Relaxed structures from a DFT study of Si on As's site at the coherent twin boundary on (111) in GaAs (F-43m); a rotation twin

They can include metastable forms, forms that only their symmetry keeps from distorting, and reference structures, such as a clean host or a free molecule. Many lattices were held, and may come from another functional. Learned potentials proposed many of the starting structures, and made any amorphous part.

A periodic cell with the fault and a point defect at one site (119 As, 120 Ga and 1 Si atoms, charge -1), relaxed in r2SCAN:
240
Lattice="12.0318 -6.9465 0 0 13.8931 0 0 0 32.7749" pbc="T T T"
Ga 0.001 0.001 0.065
As 6.018 -3.474 2.443
As 10.038 -3.47 2.448
Si 0 0 2.441
As 4.008 -0.011 2.448
As 8.022 0 2.44
As 1.994 3.477 2.448
As 6.015 3.473 2.442
As 10.018 3.482 2.448
As 0.001 6.949 2.442
As 4.011 6.947 2.44
As 8.024 6.935 2.448
As 2.014 10.428 2.448
Ga 8.03 -4.636 3.241
Ga 6.015 -1.154 3.247
Ga 10.025 -1.16 3.246
Ga 1.942 -1.12 3.227
Ga 0.001 2.242 3.227
Ga 4.003 2.311 3.241
Ga 8.025 2.315 3.247
Ga 2.008 5.786 3.247
Ga 6.018 5.792 3.247
Ga 10.092 5.826 3.226
Ga 0.001 9.272 3.241
Ga 4.008 9.262 3.247
As 8.027 -4.634 5.705
As 2.015 -1.163 5.7
As 6.016 -1.16 5.708
As 10.029 -1.157 5.708
As 0 2.326 5.7
As 4.006 2.313 5.705
As 8.02 2.317 5.708
As 2.004 5.79 5.708
As 6.017 5.787 5.708
As 10.018 5.783 5.7
As 0 9.268 5.705
As 4.013 9.264 5.708
Ga 10.039 -5.795 6.521
Ga 4.007 -2.312 6.532
Ga 8.024 -2.318 6.523
Ga 1.994 1.151 6.521
Ga 6.014 1.158 6.523
Ga 10.029 1.16 6.523
Ga 0.001 4.626 6.532
Ga 4.01 4.629 6.523
Ga 8.027 4.634 6.532
Ga 2.005 8.107 6.523
Ga 6.019 8.105 6.523
Ga 0.001 11.591 6.521
As 10.027 -5.789 9
As 4.013 -2.317 9.007
As 8.022 -2.316 9
As 2.005 1.158 9
As 6.015 1.157 9
As 10.026 1.158 9.001
As 0 4.633 9.007
As 4.01 4.631 9
As 8.019 4.63 9.007
As 2.005 8.105 9.001
As 6.016 8.104 9.001
As 0 11.578 9
Ga 8.023 -4.632 9.818
Ga 2.004 -1.157 9.819
Ga 6.017 -1.159 9.821
Ga 10.026 -1.157 9.821
Ga 0 2.314 9.819
Ga 4.009 2.314 9.819
Ga 8.02 2.314 9.821
Ga 2.005 5.79 9.821
Ga 6.014 5.788 9.821
Ga 10.027 5.789 9.819
Ga 0 9.264 9.819
Ga 4.011 9.261 9.821
As 8.021 -4.631 12.278
As 2.005 -1.158 12.278
As 6.017 -1.157 12.279
As 10.026 -1.157 12.279
As 0 2.315 12.278
As 4.011 2.316 12.278
As 8.022 2.314 12.279
As 2.006 5.789 12.279
As 6.015 5.789 12.279
As 10.027 5.789 12.278
As 0 9.262 12.278
As 4.011 9.261 12.279
Ga 6.016 -3.474 13.096
Ga 10.026 -3.474 13.095
Ga 0 0 13.096
Ga 4.01 0 13.095
Ga 8.021 0 13.097
Ga 2.005 3.473 13.095
Ga 6.016 3.473 13.095
Ga 10.027 3.474 13.095
Ga 0 6.946 13.095
Ga 4.011 6.946 13.098
Ga 8.022 6.946 13.095
Ga 2.005 10.42 13.095
As 6.016 -3.473 15.554
As 10.027 -3.473 15.554
As 0 0 15.555
As 4.011 0 15.554
As 8.022 0 15.556
As 2.006 3.473 15.554
As 6.016 3.473 15.554
As 10.027 3.473 15.554
As 0 6.946 15.554
As 4.011 6.946 15.556
As 8.021 6.947 15.554
As 2.005 10.42 15.554
Ga 10.026 -5.789 16.373
Ga 4.01 -2.316 16.373
Ga 8.021 -2.316 16.373
Ga 2.005 1.158 16.373
Ga 6.016 1.158 16.373
Ga 10.027 1.158 16.373
Ga 0 4.631 16.373
Ga 4.011 4.63 16.373
Ga 8.021 4.631 16.373
Ga 2.005 8.104 16.373
Ga 6.016 8.104 16.373
Ga 0 11.577 16.373
As 10.027 -5.788 18.83
As 4.011 -2.315 18.83
As 8.022 -2.316 18.83
As 2.006 1.158 18.83
As 6.016 1.158 18.83
As 10.027 1.158 18.83
As 0 4.631 18.829
As 4.011 4.631 18.83
As 8.022 4.631 18.83
As 2.006 8.105 18.83
As 6.016 8.104 18.83
As 0 11.578 18.83
Ga 6.016 -1.158 19.65
Ga 10.026 -1.158 19.65
Ga 8.021 2.316 19.65
Ga 2.005 5.789 19.649
Ga 6.016 5.789 19.65
Ga 4.011 9.262 19.65
Ga 8.021 -4.631 19.651
Ga 2.005 -1.157 19.651
Ga 0 2.315 19.65
Ga 4.011 2.316 19.651
Ga 10.027 5.789 19.65
Ga 0 9.262 19.651
As 8.022 -4.631 22.103
As 2.005 -1.157 22.103
As 6.017 -1.157 22.102
As 10.027 -1.157 22.102
As 0.001 2.316 22.103
As 4.011 2.316 22.103
As 8.022 2.316 22.102
As 2.006 5.789 22.102
As 6.016 5.789 22.103
As 10.027 5.79 22.103
As 0 9.263 22.103
As 4.011 9.262 22.103
Ga 6.015 -3.473 22.93
Ga 10.027 -3.473 22.931
Ga 0 0 22.933
Ga 4.011 0 22.931
Ga 8.021 0 22.931
Ga 2.006 3.474 22.93
Ga 6.017 3.474 22.93
Ga 10.026 3.474 22.931
Ga 0 6.946 22.93
Ga 4.011 6.947 22.931
Ga 8.021 6.947 22.931
Ga 2.006 10.42 22.931
As 6.015 -3.472 25.394
As 10.027 -3.473 25.396
As 0.001 0.001 25.398
As 4.011 0.001 25.396
As 8.022 0.001 25.397
As 2.006 3.474 25.396
As 6.019 3.475 25.394
As 10.027 3.474 25.396
As 0.001 6.945 25.394
As 4.011 6.947 25.397
As 8.022 6.947 25.396
As 2.006 10.421 25.396
Ga 8.02 -4.629 26.219
Ga 2.007 -1.157 26.224
Ga 6.016 -1.157 26.222
Ga 10.028 -1.158 26.222
Ga 0.001 2.317 26.224
Ga 4.014 2.318 26.219
Ga 8.023 2.317 26.222
Ga 2.006 5.789 26.222
Ga 6.018 5.79 26.222
Ga 10.027 5.79 26.224
Ga 0.001 9.26 26.218
Ga 4.011 9.263 26.222
As 8.018 -4.629 28.666
As 2.004 -1.156 28.672
As 6.014 -1.156 28.672
As 10.027 -1.159 28.672
As 0 2.314 28.672
As 4.014 2.318 28.666
As 8.023 2.317 28.672
As 2.005 5.787 28.672
As 6.018 5.79 28.672
As 10.028 5.79 28.672
As 0 9.259 28.665
As 4.009 9.264 28.672
Ga 10.022 -5.785 29.497
Ga 4.008 -2.313 29.498
Ga 8.02 -2.315 29.494
Ga 2.012 1.162 29.497
Ga 6.017 1.16 29.493
Ga 10.029 1.157 29.494
Ga 0.001 4.628 29.497
Ga 4.013 4.632 29.494
Ga 8.025 4.633 29.498
Ga 2.004 8.103 29.494
Ga 6.016 8.107 29.493
Ga 0.001 11.572 29.497
As 10.038 -5.795 31.937
As 4.005 -2.312 31.949
As 8.022 -2.317 31.944
As 1.995 1.152 31.937
As 6.015 1.158 31.944
As 10.028 1.159 31.944
As 0 4.624 31.948
As 4.011 4.63 31.944
As 8.027 4.635 31.949
As 2.005 8.106 31.945
As 6.017 8.105 31.944
As 0 11.591 31.937
Ga 6.012 -3.47 32.763
Ga 10.024 -3.485 32.769
Ga 4.002 0.01 32.769
Ga 8.022 0 32.761
Ga 2.01 3.461 32.769
Ga 6.021 3.476 32.762
Ga 10.04 3.477 32.769
Ga 0.001 6.942 32.762
Ga 4.011 6.947 32.761
Ga 8.031 6.956 32.769
Ga 1.994 10.424 32.769

A periodic cell with the fault and a point defect at one site (119 As, 120 Ga and 1 Si atoms, charge -1), relaxed in r2SCAN:
240
Lattice="12.0318 -6.9465 0 0 13.8931 0 0 0 32.7749" pbc="T T T"
As 6.016 -3.474 2.443
As 10.027 -3.474 2.444
As 0 0 2.445
As 4.011 0 2.444
As 8.021 -0.001 2.441
As 2.005 3.473 2.444
As 6.017 3.473 2.443
As 10.027 3.473 2.443
As 0 6.946 2.443
As 4.011 6.946 2.441
As 8.022 6.946 2.444
As 2.005 10.42 2.444
Ga 8.021 -4.631 3.265
Ga 2.006 -1.158 3.267
Ga 6.017 -1.158 3.264
Ga 10.026 -1.158 3.264
Ga 0.001 2.315 3.267
Ga 4.012 2.316 3.265
Ga 8.022 2.315 3.264
Ga 2.006 5.789 3.264
Ga 6.016 5.789 3.264
Ga 10.027 5.789 3.266
Ga 0.001 9.261 3.265
Ga 4.011 9.261 3.264
As 8.022 -4.631 5.716
As 2.006 -1.158 5.718
As 6.018 -1.157 5.715
As 10.026 -1.157 5.715
As 0.001 2.316 5.718
As 4.011 2.316 5.716
As 8.021 2.314 5.715
As 2.007 5.79 5.715
As 6.015 5.789 5.715
As 10.027 5.789 5.717
As 0 9.262 5.716
As 4.011 9.261 5.715
Ga 10.027 -5.788 6.547
Ga 4.014 -2.317 6.542
Ga 8.022 -2.316 6.546
Ga 2.007 1.158 6.547
Ga 6.016 1.158 6.546
Ga 10.028 1.158 6.546
Ga 0.001 4.634 6.542
Ga 4.011 4.631 6.546
Ga 8.02 4.63 6.542
Ga 2.006 8.105 6.546
Ga 6.017 8.104 6.546
Ga 0.001 11.577 6.547
As 10.028 -5.79 9.01
As 4.014 -2.317 9.004
As 8.023 -2.317 9.01
As 2.004 1.157 9.01
As 6.014 1.157 9.01
As 10.027 1.16 9.01
As 0 4.635 9.004
As 4.009 4.63 9.01
As 8.018 4.629 9.004
As 2.005 8.107 9.01
As 6.018 8.104 9.01
As 0 11.58 9.01
Ga 8.024 -4.633 9.838
Ga 2.011 -1.161 9.837
Ga 6.017 -1.16 9.834
Ga 10.028 -1.156 9.834
Ga 0 2.322 9.837
Ga 4.007 2.314 9.838
Ga 8.019 2.316 9.834
Ga 2.004 5.79 9.834
Ga 6.015 5.787 9.834
Ga 10.021 5.785 9.837
Ga 0 9.266 9.838
Ga 4.012 9.262 9.834
As 8.028 -4.634 12.288
As 1.994 -1.151 12.276
As 6.015 -1.158 12.284
As 10.028 -1.158 12.284
As 0 2.303 12.276
As 4.004 2.312 12.288
As 8.022 2.318 12.283
As 2.005 5.788 12.284
As 6.018 5.789 12.283
As 10.038 5.796 12.276
As 0 9.27 12.288
As 4.01 9.264 12.284
Ga 6.021 -3.476 13.101
Ga 10.039 -3.476 13.109
Ga 4.001 -0.009 13.108
Ga 8.021 0.001 13.099
Ga 1.993 3.47 13.108
Ga 6.011 3.471 13.101
Ga 10.023 3.486 13.108
Ga 4.011 6.947 13.099
Ga 8.03 6.937 13.108
Ga 0 6.952 13.101
Ga 2.009 10.433 13.109
Ga -0.001 0 13.179
As 6.015 -3.472 15.556
As 10.018 -3.481 15.562
Si 0 0 15.555
As 4.008 0.012 15.562
As 8.021 0 15.553
As 2.014 3.466 15.562
As 6.017 3.474 15.556
As 10.038 3.47 15.562
As 0 6.946 15.555
As 4.01 6.947 15.553
As 8.024 6.959 15.562
As 1.994 10.417 15.562
Ga 10.091 -5.825 16.341
Ga 1.941 1.121 16.341
Ga -0.001 11.652 16.341
Ga 4.002 -2.311 16.354
Ga 8.025 -2.315 16.36
Ga 6.014 1.154 16.36
Ga 10.024 1.161 16.36
Ga 0 4.622 16.354
Ga 4.007 4.632 16.36
Ga 8.029 4.636 16.354
Ga 2.007 8.108 16.36
Ga 6.017 8.101 16.36
As 10.017 -5.783 18.816
As 4.005 -2.312 18.82
As 8.02 -2.317 18.823
As 2.014 1.164 18.816
As 6.015 1.16 18.823
As 10.028 1.158 18.823
As 0 4.626 18.819
As 4.011 4.63 18.823
As 8.026 4.634 18.819
As 2.004 8.105 18.823
As 6.016 8.106 18.823
As 0 11.567 18.816
Ga 8.025 -4.634 19.641
Ga 1.993 -1.15 19.63
Ga 6.013 -1.158 19.633
Ga 10.028 -1.159 19.633
Ga 0 2.303 19.631
Ga 4.005 2.313 19.641
Ga 8.022 2.318 19.633
Ga 2.003 5.787 19.633
Ga 6.018 5.788 19.632
Ga 10.037 5.796 19.63
Ga 0 9.268 19.641
Ga 4.01 9.265 19.633
As 8.018 -4.629 22.101
As 2.005 -1.157 22.094
As 6.015 -1.157 22.095
As 10.027 -1.159 22.095
As 0 2.316 22.094
As 4.013 2.318 22.101
As 8.022 2.317 22.095
As 2.005 5.788 22.095
As 6.017 5.789 22.095
As 10.027 5.789 22.094
As 0 9.259 22.101
As 4.01 9.264 22.095
Ga 6.014 -3.472 22.92
Ga 10.027 -3.475 22.918
Ga 0 0 22.916
Ga 4.009 0 22.917
Ga 8.021 0 22.915
Ga 2.004 3.472 22.918
Ga 6.017 3.474 22.92
Ga 10.027 3.475 22.917
Ga 0 6.945 22.92
Ga 4.01 6.947 22.915
Ga 8.022 6.947 22.917
Ga 2.004 10.421 22.917
As 6.015 -3.473 25.394
As 10.027 -3.473 25.392
As 0 0 25.391
As 4.011 0 25.392
As 8.022 0 25.39
As 2.005 3.474 25.392
As 6.017 3.474 25.394
As 10.026 3.474 25.392
As 0 6.946 25.394
As 4.011 6.947 25.39
As 8.021 6.946 25.392
As 2.006 10.42 25.392
Ga 8.022 -4.631 26.21
Ga 2.006 -1.157 26.211
Ga 6.017 -1.157 26.211
Ga 10.027 -1.158 26.211
Ga 0.001 2.315 26.212
Ga 4.011 2.316 26.211
Ga 8.022 2.316 26.211
Ga 2.006 5.789 26.212
Ga 6.016 5.79 26.211
Ga 10.028 5.79 26.211
Ga 0.001 9.263 26.21
Ga 4.011 9.262 26.211
As 8.022 -4.632 28.667
As 2.006 -1.158 28.668
As 6.016 -1.158 28.668
As 10.026 -1.158 28.668
As 0 2.315 28.669
As 4.01 2.315 28.668
As 8.021 2.315 28.668
As 2.006 5.788 28.668
As 6.016 5.789 28.668
As 10.027 5.788 28.668
As 0 9.262 28.667
As 4.011 9.261 28.668
Ga 10.027 -5.789 29.487
Ga 4.011 -2.316 29.486
Ga 8.021 -2.316 29.487
Ga 2.006 1.158 29.487
Ga 6.016 1.158 29.486
Ga 10.027 1.158 29.486
Ga 0 4.631 29.487
Ga 4.011 4.63 29.487
Ga 8.021 4.631 29.486
Ga 2.005 8.104 29.486
Ga 6.017 8.104 29.486
Ga 0.001 11.578 29.487
As 10.027 -5.79 31.944
As 4.011 -2.316 31.943
As 8.021 -2.317 31.943
As 2.005 1.157 31.944
As 6.016 1.157 31.943
As 10.027 1.157 31.943
As 0 4.63 31.943
As 4.011 4.63 31.943
As 8.021 4.63 31.943
As 2.005 8.104 31.943
As 6.016 8.104 31.943
As 0 11.577 31.944
Ga 6.016 -3.474 32.764
Ga 10.027 -3.474 32.764
Ga 0.001 0 32.765
Ga 4.011 0 32.764
Ga 8.022 -0.001 32.762
Ga 2.006 3.473 32.764
Ga 6.016 3.473 32.764
Ga 10.027 3.473 32.764
Ga 0 6.946 32.764
Ga 4.011 6.946 32.762
Ga 8.022 6.946 32.764
Ga 2.006 10.419 32.764
